Relaxed structures from a DFT study of SiH3 adsorbed on Si-terminated tetragonal MoSi2(112) precovered with 12.1 O per nm²

They can include metastable forms and reference structures, such as a clean host or a free molecule. Learned potentials proposed many of the starting structures, and made any amorphous part.

A slab (H3Mo24O15Si61), relaxed in rev-vdW-DF2 with the first 48 atoms held:
103
Lattice="12.8556 0 0 -3.222 9.6417 0 0 0 25" pbc="T T F"
Si 3.178 3.18 6
Si 9.606 3.18 6
Si -0.039 6.394 6
Si 6.389 6.394 6
Si 3.172 9.608 6
Si 9.6 9.608 6
Si 5.609 2.397 6.673
Si 12.036 2.397 6.673
Si 2.392 5.611 6.673
Si 8.82 5.611 6.673
Si -0.825 8.825 6.673
Si 5.603 8.825 6.673
Mo 1.581 1.583 7.321
Mo 8.009 1.583 7.321
Mo 4.793 4.797 7.321
Mo 11.22 4.797 7.321
Mo 1.576 8.011 7.321
Mo 8.004 8.011 7.321
Si 3.982 0.769 7.968
Si 10.41 0.769 7.968
Si 0.765 3.983 7.968
Si 7.193 3.983 7.968
Si 3.977 7.197 7.968
Si 10.404 7.197 7.968
Si 3.196 3.199 8.641
Si 9.624 3.199 8.641
Si -0.02 6.413 8.641
Si 6.407 6.413 8.641
Si 3.191 9.627 8.641
Si 9.619 9.627 8.641
Mo 5.597 2.385 9.289
Mo 12.024 2.385 9.289
Mo 2.38 5.599 9.289
Mo 8.808 5.599 9.289
Mo -0.836 8.813 9.289
Mo 5.591 8.813 9.289
Si 1.57 1.571 9.937
Si 7.997 1.571 9.937
Si 4.781 4.785 9.937
Si 11.209 4.785 9.937
Si 1.564 7.999 9.937
Si 7.992 7.999 9.937
Si 4 0.787 10.609
Si 10.428 0.787 10.609
Si 0.784 4.001 10.609
Si 7.212 4.001 10.609
Si 3.995 7.215 10.609
Si 10.423 7.215 10.609
Mo 3.2 3.194 11.188
Mo 9.612 3.194 11.219
Mo -0.024 6.426 11.194
Mo 6.395 6.415 11.184
Mo 3.184 9.624 11.24
Mo 9.622 9.624 11.22
Si 5.589 2.437 11.994
Si 12.018 2.379 12.032
Si 2.427 5.572 12.004
Si 8.775 5.629 11.977
Si 5.587 8.801 11.999
Si -0.817 8.804 12.121
Si 8.096 1.625 12.545
Si 1.686 1.68 12.524
Si -1.536 4.87 12.496
Si 4.871 4.909 12.529
Si 1.635 8.084 12.533
Si 8.074 8.062 12.546
Mo 0.823 3.991 13.105
Mo 7.202 4.023 13.109
Mo 10.399 7.185 13.128
Mo 10.403 0.731 13.17
Mo 4.054 0.808 13.201
Mo 3.955 7.243 13.191
Si 6.175 0.566 14.4
Si 10.04 2.701 14.572
Si 2.21 5.837 14.578
Si -2.863 9.071 14.551
O 12.231 0.786 14.673
O 9.053 4.039 14.712
O 0.497 5.529 14.698
O 4.049 8.988 14.742
O 5.661 7.064 14.765
Si -0.058 2.449 14.93
O 3.94 2.648 14.854
Si 5.825 8.813 14.861
Si 5.586 3.216 14.963
Si 2.392 3.357 15.045
Si 6.578 5.636 14.984
Si 9.46 5.744 15.012
Si -0.884 6.499 15.003
Si -0.219 9.114 14.956
O 6.344 1.797 15.52
O 11.342 3 15.557
O -1.686 9.558 15.605
O 7.998 6.142 15.729
O 0.06 7.696 15.749
O 2.772 4.811 15.779
O 1.251 2.54 15.982
O 5.741 4.54 15.977
O 10.821 5.785 16.016
Si 6.382 9.248 17.119
H 7.867 9.15 17.26
H 9.187 1.02 17.376
H 5.714 8.319 18.078

A slab (H3Mo24O15Si61), relaxed in rev-vdW-DF2 with the first 48 atoms held:
103
Lattice="12.8556 0 0 -3.222 9.6417 0 0 0 25" pbc="T T F"
Si 3.178 3.18 6
Si 9.606 3.18 6
Si -0.039 6.394 6
Si 6.389 6.394 6
Si 3.172 9.608 6
Si 9.6 9.608 6
Si 5.609 2.397 6.673
Si 12.036 2.397 6.673
Si 2.392 5.611 6.673
Si 8.82 5.611 6.673
Si -0.825 8.825 6.673
Si 5.603 8.825 6.673
Mo 1.581 1.583 7.321
Mo 8.009 1.583 7.321
Mo 4.793 4.797 7.321
Mo 11.22 4.797 7.321
Mo 1.576 8.011 7.321
Mo 8.004 8.011 7.321
Si 3.982 0.769 7.968
Si 10.41 0.769 7.968
Si 0.765 3.983 7.968
Si 7.193 3.983 7.968
Si 3.977 7.197 7.968
Si 10.404 7.197 7.968
Si 3.196 3.199 8.641
Si 9.624 3.199 8.641
Si -0.02 6.413 8.641
Si 6.407 6.413 8.641
Si 3.191 9.627 8.641
Si 9.619 9.627 8.641
Mo 5.597 2.385 9.289
Mo 12.024 2.385 9.289
Mo 2.38 5.599 9.289
Mo 8.808 5.599 9.289
Mo -0.836 8.813 9.289
Mo 5.591 8.813 9.289
Si 1.57 1.571 9.937
Si 7.997 1.571 9.937
Si 4.781 4.785 9.937
Si 11.209 4.785 9.937
Si 1.564 7.999 9.937
Si 7.992 7.999 9.937
Si 4 0.787 10.609
Si 10.428 0.787 10.609
Si 0.784 4.001 10.609
Si 7.212 4.001 10.609
Si 3.995 7.215 10.609
Si 10.423 7.215 10.609
Mo 3.201 3.201 11.186
Mo 9.616 3.188 11.206
Mo -0.019 6.421 11.191
Mo 6.393 6.413 11.189
Mo 3.196 9.619 11.238
Mo 9.607 9.626 11.211
Si 5.579 8.804 11.948
Si 5.581 2.416 12.036
Si 12.018 2.381 12.027
Si 2.424 5.568 11.982
Si 8.785 5.616 11.983
Si -0.81 8.807 12.187
Si 8.1 1.641 12.54
Si 1.696 1.677 12.519
Si -1.535 4.868 12.494
Si 4.871 4.907 12.528
Si 8.106 8.045 12.538
Si 1.624 8.106 12.552
Mo 0.827 3.989 13.103
Mo 7.207 4.026 13.107
Mo 10.408 7.171 13.107
Mo 10.426 0.72 13.21
Mo 4.05 0.813 13.214
Mo 3.943 7.248 13.211
Si 5.749 8.717 14.444
Si 6.116 0.513 14.459
O 12.346 0.763 14.628
Si 10.107 2.696 14.619
Si 2.204 5.837 14.556
Si -2.698 9.059 14.56
O 9.121 4.028 14.73
O 0.506 5.544 14.662
O 3.966 2.662 14.834
O 4.041 8.966 14.791
Si 0.003 2.423 14.937
O 5.667 7.062 14.881
Si 5.624 3.206 14.961
Si 2.426 3.375 15.032
Si 6.615 5.622 15.021
Si 9.505 5.744 15.016
Si -0.847 6.571 14.991
O 6.342 1.771 15.53
O 11.412 2.958 15.601
Si 0.043 9.342 15.56
O 8.041 6.12 15.743
O -1.635 9.537 15.691
O 2.794 4.835 15.761
O 0.119 7.679 15.768
O 1.319 2.532 15.98
O 5.775 4.518 15.996
O 10.87 5.812 15.999
Si 4.108 0.489 17.63
H 4.17 1.974 17.74
H 2.26 9.564 17.799
H -0.012 9.581 18.689

A slab (H3Mo24O15Si61), relaxed in rev-vdW-DF2 with the first 48 atoms held:
103
Lattice="12.8556 0 0 -3.222 9.6417 0 0 0 25" pbc="T T F"
Si 3.178 3.18 6
Si 9.606 3.18 6
Si -0.039 6.394 6
Si 6.389 6.394 6
Si 3.172 9.608 6
Si 9.6 9.608 6
Si 5.609 2.397 6.673
Si 12.036 2.397 6.673
Si 2.392 5.611 6.673
Si 8.82 5.611 6.673
Si -0.825 8.825 6.673
Si 5.603 8.825 6.673
Mo 1.581 1.583 7.321
Mo 8.009 1.583 7.321
Mo 4.793 4.797 7.321
Mo 11.22 4.797 7.321
Mo 1.576 8.011 7.321
Mo 8.004 8.011 7.321
Si 3.982 0.769 7.968
Si 10.41 0.769 7.968
Si 0.765 3.983 7.968
Si 7.193 3.983 7.968
Si 3.977 7.197 7.968
Si 10.404 7.197 7.968
Si 3.196 3.199 8.641
Si 9.624 3.199 8.641
Si -0.02 6.413 8.641
Si 6.407 6.413 8.641
Si 3.191 9.627 8.641
Si 9.619 9.627 8.641
Mo 5.597 2.385 9.289
Mo 12.024 2.385 9.289
Mo 2.38 5.599 9.289
Mo 8.808 5.599 9.289
Mo -0.836 8.813 9.289
Mo 5.591 8.813 9.289
Si 1.57 1.571 9.937
Si 7.997 1.571 9.937
Si 4.781 4.785 9.937
Si 11.209 4.785 9.937
Si 1.564 7.999 9.937
Si 7.992 7.999 9.937
Si 4 0.787 10.609
Si 10.428 0.787 10.609
Si 0.784 4.001 10.609
Si 7.212 4.001 10.609
Si 3.995 7.215 10.609
Si 10.423 7.215 10.609
Mo 3.2 3.194 11.176
Mo -0.031 6.42 11.197
Mo 6.389 6.422 11.187
Mo 3.188 9.618 11.245
Mo 9.606 9.619 11.217
Mo 9.631 3.176 11.32
Si -0.768 2.326 11.966
Si 5.572 2.44 11.984
Si 2.427 5.56 11.972
Si 8.753 5.646 11.999
Si 5.58 8.788 11.959
Si -0.825 8.813 12.114
Si 1.704 1.679 12.519
Si -1.547 4.879 12.531
Si 4.868 4.903 12.524
Si 1.619 8.088 12.531
Si 8.056 1.6 12.62
Si 8.085 8.045 12.56
Mo 0.838 3.993 13.08
Mo 7.199 4.016 13.12
Mo 10.409 7.198 13.126
Mo 4.048 0.819 13.188
Mo 3.923 7.236 13.191
Mo 10.389 0.694 13.299
Si 10.22 3.056 14.065
Si 6.229 0.633 14.286
Si 2.192 5.827 14.541
Si 5.7 8.69 14.496
O 12.34 0.814 14.616
Si -2.774 9.078 14.555
O 9.039 4.089 14.692
O 0.487 5.517 14.681
O 3.986 8.95 14.709
Si -0.005 2.475 14.867
O 3.94 2.655 14.852
O 5.629 7.041 14.875
Si 5.597 3.192 14.985
Si 2.407 3.377 15.037
Si 6.587 5.613 15.02
Si 9.449 5.774 15.017
Si -0.88 6.507 15
Si -0.148 9.123 14.987
O 11.37 3.092 15.335
O 6.305 1.756 15.535
O -1.622 9.561 15.637
O 7.994 6.162 15.749
O 0.099 7.68 15.743
O 2.78 4.838 15.759
Si 9.767 0.895 15.89
O 1.255 2.568 15.971
O 5.759 4.511 16.007
O 10.817 5.816 16.017
H 5.779 9.191 16.273
H 8.789 1.833 16.504
H 10.954 0.609 16.732

A slab (H3Mo24O15Si61), relaxed in rev-vdW-DF2 with the first 48 atoms held:
103
Lattice="12.8556 0 0 -3.222 9.6417 0 0 0 25" pbc="T T F"
Si 3.178 3.18 6
Si 9.606 3.18 6
Si -0.039 6.394 6
Si 6.389 6.394 6
Si 3.172 9.608 6
Si 9.6 9.608 6
Si 5.609 2.397 6.673
Si 12.036 2.397 6.673
Si 2.392 5.611 6.673
Si 8.82 5.611 6.673
Si -0.825 8.825 6.673
Si 5.603 8.825 6.673
Mo 1.581 1.583 7.321
Mo 8.009 1.583 7.321
Mo 4.793 4.797 7.321
Mo 11.22 4.797 7.321
Mo 1.576 8.011 7.321
Mo 8.004 8.011 7.321
Si 3.982 0.769 7.968
Si 10.41 0.769 7.968
Si 0.765 3.983 7.968
Si 7.193 3.983 7.968
Si 3.977 7.197 7.968
Si 10.404 7.197 7.968
Si 3.196 3.199 8.641
Si 9.624 3.199 8.641
Si -0.02 6.413 8.641
Si 6.407 6.413 8.641
Si 3.191 9.627 8.641
Si 9.619 9.627 8.641
Mo 5.597 2.385 9.289
Mo 12.024 2.385 9.289
Mo 2.38 5.599 9.289
Mo 8.808 5.599 9.289
Mo -0.836 8.813 9.289
Mo 5.591 8.813 9.289
Si 1.57 1.571 9.937
Si 7.997 1.571 9.937
Si 4.781 4.785 9.937
Si 11.209 4.785 9.937
Si 1.564 7.999 9.937
Si 7.992 7.999 9.937
Si 4 0.787 10.609
Si 10.428 0.787 10.609
Si 0.784 4.001 10.609
Si 7.212 4.001 10.609
Si 3.995 7.215 10.609
Si 10.423 7.215 10.609
Mo 3.202 3.195 11.189
Mo 9.614 3.197 11.206
Mo -0.017 6.424 11.183
Mo 6.398 6.415 11.193
Mo 3.189 9.62 11.228
Mo 9.612 9.624 11.205
Si 5.598 2.41 12.03
Si 12.01 2.388 12.015
Si 2.421 5.565 11.985
Si 8.796 5.633 12.005
Si 5.573 8.803 11.954
Si -0.846 8.811 12.117
Si 1.679 1.674 12.527
Si 8.092 1.651 12.529
Si -1.543 4.902 12.495
Si 4.869 4.908 12.526
Si 1.625 8.088 12.523
Si 8.126 8.06 12.565
Mo 0.827 3.983 13.092
Mo 7.198 4.026 13.106
Mo 10.406 0.732 13.2
Mo 4.026 0.79 13.195
Mo 3.94 7.244 13.211
Mo 10.417 7.205 13.159
Si 6.039 0.461 14.546
Si 5.745 8.719 14.459
O 12.275 0.809 14.552
Si 10.082 2.7 14.604
Si 2.203 5.799 14.56
O 9.084 4.023 14.712
O 0.499 5.485 14.706
O 3.953 2.617 14.831
Si -0.482 9.014 14.814
O 4.028 8.96 14.796
Si -0.023 2.405 14.899
O 5.646 7.051 14.859
Si 5.606 3.177 14.961
Si 2.414 3.329 15.025
Si 6.58 5.603 15.01
Si 9.473 5.73 15.013
Si -0.874 6.461 15.016
Si 9.677 8.899 15.063
O 6.311 1.745 15.56
O 11.399 3.003 15.553
O 0.055 7.69 15.684
O -1.753 9.509 15.733
O 2.798 4.788 15.752
O 8.005 6.083 15.751
O 1.282 2.508 15.953
O 5.743 4.499 15.985
O 10.828 5.756 16.03
H 6.91 8.512 16.831
Si 8.387 8.684 17.051
H 11.784 0.388 17.687
H 8.872 7.621 17.974
